Relaxed point defects in Cu2CdSnTe2Se2 (Fmm2)

Each is one defect in a periodic cell, named by the atoms that it adds and removes. Nearby atoms may have rearranged, and its site needn't be the most stable one. Unless it was free, the lattice is the bulk crystal's, which may come from another functional.

One interstitial Ag atom (AgCd6Cu12Se12Sn6Te12, charge +1), relaxed in r2SCAN+rVV10:
49
Lattice="-4.2546 8.5413 5.9196 -4.2546 8.5413 -5.9196 -8.5093 -8.5413 0" pbc="T T T"
Se -10.775 4.157 -4.758
Se -6.32 4.25 -4.769
Se -6.432 8.523 -4.795
Se -10.593 -0.039 -4.717
Sn -8.499 0.006 -3.163
Sn -12.901 4.212 -3.159
Cd -8.48 4.267 -3.22
Sn -8.443 8.648 -3.159
Cd -4.297 8.578 -3.211
Sn -4.29 4.286 -3.127
Ag -10.577 6.361 -3.037
Te -8.455 -2.113 -1.388
Te -12.759 2.136 -1.364
Te -8.514 2.15 -1.406
Te -4.234 2.126 -1.415
Te -12.911 6.418 -1.391
Te -4.197 6.436 -1.406
Te -8.299 6.477 -1.36
Te -8.472 10.755 -1.382
Cu -10.618 6.38 -0.197
Cu -6.372 2.211 -0.075
Cu -14.841 10.535 -0.082
Cu -10.584 -2.146 -0.005
Cu -10.624 2.117 0.018
Cu -2.107 2.101 -0.024
Cu -6.374 10.642 0.036
Cu -10.587 10.653 0.016
Cu -10.615 14.918 -0.014
Cu -6.363 -2.178 0.098
Cu -15.006 6.362 0.166
Cu -6.181 6.374 0.163
Se -10.746 -0.015 1.149
Se -2.132 4.239 1.11
Se -10.596 4.279 1.098
Se -10.732 8.493 1.097
Se -6.319 0.042 1.154
Se -6.49 4.25 1.201
Se -6.346 8.525 1.213
Se -6.472 12.76 1.217
Cd -8.591 0.09 2.684
Cd -12.75 4.324 2.68
Cd -4.286 4.321 2.686
Cd -8.593 8.532 2.686
Sn -12.781 0.039 2.786
Sn -8.582 4.325 2.763
Te -12.732 2.187 4.51
Te -8.453 2.184 4.513
Te -8.507 6.429 4.546
Te -4.237 6.432 4.514

One interstitial Ag atom (AgCd6Cu12Se12Sn6Te12, charge -1), relaxed in r2SCAN+rVV10:
49
Lattice="-4.2546 8.5413 5.9196 -4.2546 8.5413 -5.9196 -8.5093 -8.5413 0" pbc="T T T"
Cu -6.334 6.388 -5.817
Se -10.805 4.138 -4.758
Se -10.701 -0.033 -4.664
Se -6.292 4.25 -4.69
Se -6.365 8.517 -4.679
Cd -8.577 4.231 -3.313
Sn -8.625 -0.018 -3.091
Sn -12.802 4.213 -3.066
Sn -4.253 4.394 -3.058
Sn -8.412 8.559 -3.082
Cd -4.298 8.571 -3.02
Te -8.578 6.319 -1.477
Te -8.553 10.798 -1.468
Te -8.428 -2.193 -1.422
Te -8.438 2.161 -1.423
Te -4.187 2.231 -1.326
Te -12.703 6.394 -1.34
Te -12.731 2.142 -1.185
Te -4.205 6.464 -1.165
Cu -14.98 6.456 -0.107
Cu -6.331 2.158 0.028
Cu -6.474 6.441 -0.001
Cu -6.468 10.724 0.049
Cu -6.348 -2.253 0.068
Cu -10.47 -2.108 0.112
Cu -10.494 2.057 0.085
Cu -2.047 2.093 0.089
Cu -10.608 6.378 0.119
Cu -10.576 10.657 0.095
Se -7.08 8.569 0.979
Se -6.09 -0.033 1.107
Se -10.554 -4.292 1.203
Se -10.572 4.219 1.207
Se -6.53 4.287 1.164
Se -10.849 8.524 1.221
Se -6.51 12.884 1.176
Se -10.241 -0.015 1.272
Sn -4.596 8.494 2.091
Cd -4.295 4.384 2.648
Cd -8.087 0.047 2.746
Cd -12.813 4.21 2.701
Sn -8.538 4.293 2.813
Cd -8.79 8.579 2.911
Ag -10.742 -0.019 4.004
Te -12.885 1.992 4.34
Te -4.381 6.528 4.392
Te -8.455 2.183 4.614
Te -8.468 6.384 4.61
Cu -10.753 2.019 5.797

One interstitial Ag atom (AgCd6Cu12Se12Sn6Te12, atomic moments summing to 0.7 μB), relaxed in r2SCAN+rVV10:
49
Lattice="-4.2546 8.5413 5.9196 -4.2546 8.5413 -5.9196 -8.5093 -8.5413 0" pbc="T T T"
Cu -6.366 6.377 -5.812
Se -10.752 4.207 -4.752
Se -6.337 4.229 -4.7
Se -6.436 8.514 -4.692
Se -10.631 -0.038 -4.613
Cd -8.568 4.236 -3.24
Sn -8.539 -0.002 -3.069
Sn -12.808 4.253 -3.133
Sn -4.264 4.331 -3.113
Sn -8.495 8.561 -3.107
Cd -4.328 8.57 -3.086
Te -8.469 -2.166 -1.38
Te -8.463 2.153 -1.365
Te -4.198 2.171 -1.392
Te -12.686 6.422 -1.404
Te -8.577 6.362 -1.444
Te -8.561 10.762 -1.449
Te -12.741 2.173 -1.298
Te -4.227 6.425 -1.288
Cu -6.446 6.376 -0.055
Cu -6.332 -2.22 -0.001
Cu -6.314 2.157 0.008
Cu -14.873 6.42 -0.017
Cu -14.905 10.603 0.011
Cu -6.448 10.748 -0.032
Cu -10.563 -2.122 0.074
Cu -10.571 2.053 0.059
Cu -2.118 2.09 0.088
Cu -10.623 6.36 0.102
Cu -10.6 10.652 0.069
Se -6.75 8.553 0.943
Se -6.186 -0.032 1.083
Se -10.598 -4.29 1.185
Se -10.601 4.209 1.193
Se -6.499 4.277 1.159
Se -10.8 8.514 1.186
Se -6.47 12.839 1.182
Se -10.599 -0.026 1.257
Sn -4.58 8.536 2.526
Cd -8.271 0.055 2.618
Cd -12.798 4.244 2.725
Cd -4.301 4.367 2.67
Cd -8.653 8.567 2.746
Sn -8.542 4.306 2.777
Ag -10.656 -0.005 4.21
Te -12.813 2.102 4.515
Te -8.454 2.172 4.549
Te -8.448 6.421 4.546
Te -4.305 6.438 4.535

One interstitial Ag atom (AgCd6Cu12Se12Sn6Te12, charge +1), loosely relaxed in HSE06:
49
Lattice="-4.2546 8.5413 5.9196 -4.2546 8.5413 -5.9196 -8.5093 -8.5413 0" pbc="T T T"
Se -6.447 8.541 -4.767
Se -10.561 -0.024 -4.692
Se -10.797 4.185 -4.723
Se -6.292 4.258 -4.741
Sn -8.496 -0.004 -3.155
Sn -12.903 4.212 -3.151
Cd -8.461 4.241 -3.225
Cd -4.282 8.554 -3.219
Sn -4.28 4.266 -3.127
Sn -8.427 8.648 -3.146
Ag -10.583 6.36 -3.033
Te -8.465 -2.107 -1.42
Te -12.762 2.126 -1.4
Te -8.521 2.124 -1.441
Te -4.247 2.128 -1.433
Te -12.905 6.386 -1.436
Te -4.209 6.412 -1.433
Te -8.309 6.485 -1.413
Te -8.482 10.729 -1.409
Cu -10.612 6.393 -0.195
Cu -6.392 2.204 -0.074
Cu -10.598 -2.143 -0.011
Cu -10.631 2.137 0.02
Cu -2.104 2.121 -0.034
Cu -10.602 10.654 0.024
Cu -6.372 10.651 0.021
Cu -10.623 14.929 -0.013
Cu -6.362 -2.154 0.075
Cu -15.009 6.376 0.159
Cu -6.198 6.386 0.164
Se -2.115 4.247 1.145
Se -10.568 4.296 1.14
Se -10.748 8.5 1.147
Se -10.764 -0.004 1.174
Se -6.284 0.045 1.206
Se -6.502 4.254 1.223
Se -6.322 8.539 1.238
Se -6.482 12.772 1.238
Cd -8.596 0.071 2.69
Cd -12.746 4.319 2.683
Cd -4.288 4.301 2.694
Cd -8.58 8.534 2.688
Sn -8.566 4.305 2.767
Sn -4.268 8.57 2.789
Te -12.734 2.176 4.479
Te -8.459 2.177 4.488
Te -8.509 6.419 4.51
Te -4.243 6.43 4.488
Cu -10.593 2.012 5.839

One interstitial Ag atom (AgCd6Cu12Se12Sn6Te12, atomic moments summing to 0.7 μB), loosely relaxed in HSE06:
49
Lattice="-4.2546 8.5413 5.9196 -4.2546 8.5413 -5.9196 -8.5093 -8.5413 0" pbc="T T T"
Cu -10.657 2.09 -5.904
Cu -6.368 6.386 -5.821
Se -10.773 4.227 -4.709
Se -6.302 4.239 -4.676
Se -6.443 8.525 -4.666
Se -10.614 -0.024 -4.603
Cd -8.553 4.225 -3.246
Sn -8.547 -0.013 -3.072
Sn -12.806 4.261 -3.119
Sn -4.258 4.311 -3.103
Sn -8.48 8.554 -3.106
Cd -4.314 8.555 -3.09
Te -8.575 6.374 -1.479
Te -8.565 10.737 -1.478
Te -8.479 -2.162 -1.403
Te -8.477 2.136 -1.404
Te -4.21 2.173 -1.402
Te -12.703 6.424 -1.422
Te -12.743 2.182 -1.338
Te -4.227 6.4 -1.329
Cu -6.45 6.387 -0.059
Cu -6.337 -2.203 -0.001
Cu -6.34 2.166 0.004
Cu -14.897 6.408 0
Cu -6.445 10.747 -0.046
Cu -10.579 -2.118 0.07
Cu -10.581 2.072 0.061
Cu -2.109 2.109 0.084
Cu -10.619 6.374 0.085
Cu -10.611 10.655 0.07
Se -6.741 8.559 0.973
Se -6.155 -0.018 1.108
Se -10.578 -4.279 1.224
Se -10.572 4.231 1.223
Se -6.514 4.288 1.194
Se -10.822 8.519 1.219
Se -6.482 12.829 1.226
Se -10.591 -0.015 1.281
Sn -4.565 8.52 2.51
Cd -8.255 0.027 2.604
Cd -12.783 4.23 2.737
Cd -4.298 4.356 2.686
Sn -8.533 4.286 2.787
Cd -8.66 8.567 2.751
Ag -10.652 -0.006 4.214
Te -12.815 2.062 4.481
Te -8.459 2.144 4.518
Te -8.461 6.409 4.518
Te -4.308 6.463 4.5

One interstitial Ag atom (AgCd6Cu12Se12Sn6Te12, charge -1), relaxed in HSE06:
49
Lattice="-4.2546 8.5413 5.9196 -4.2546 8.5413 -5.9196 -8.5093 -8.5413 0" pbc="T T T"
Cu -6.323 6.404 -5.833
Se -10.823 4.166 -4.711
Se -6.257 4.265 -4.667
Se -10.68 -0.027 -4.645
Se -6.357 8.529 -4.648
Cd -8.557 4.221 -3.317
Sn -8.625 -0.024 -3.101
Sn -12.8 4.228 -3.051
Sn -8.393 8.558 -3.091
Sn -4.244 4.356 -3.049
Cd -4.276 8.562 -3.016
Te -8.467 -2.182 -1.455
Te -8.463 2.145 -1.46
Te -8.571 6.339 -1.512
Te -8.554 10.771 -1.497
Te -12.712 6.396 -1.36
Te -4.208 2.226 -1.332
Te -12.745 2.16 -1.219
Te -4.207 6.431 -1.211
Cu -15.008 6.44 -0.093
Cu -6.368 2.164 0.027
Cu -6.483 6.45 -0.006
Cu -6.482 10.718 0.044
Cu -6.379 -2.233 0.056
Cu -10.491 -2.102 0.125
Cu -10.511 2.065 0.094
Cu -2.042 2.11 0.081
Cu -10.596 6.386 0.105
Cu -10.585 10.665 0.093
Se -7.069 8.565 1.021
Se -6.048 -0.026 1.117
Se -10.538 -4.291 1.249
Se -10.541 4.235 1.24
Se -6.543 4.294 1.202
Se -10.862 8.529 1.244
Se -6.516 12.878 1.223
Se -10.206 -0.006 1.291
Sn -4.581 8.486 2.057
Cd -8.056 0.023 2.729
Cd -12.79 4.19 2.716
Cd -4.293 4.382 2.669
Sn -8.528 4.282 2.826
Cd -8.798 8.567 2.919
Ag -10.737 -0.017 3.991
Te -12.89 1.947 4.307
Te -4.379 6.562 4.348
Te -8.467 2.167 4.581
Te -8.484 6.361 4.599
Cu -10.773 2.049 5.813
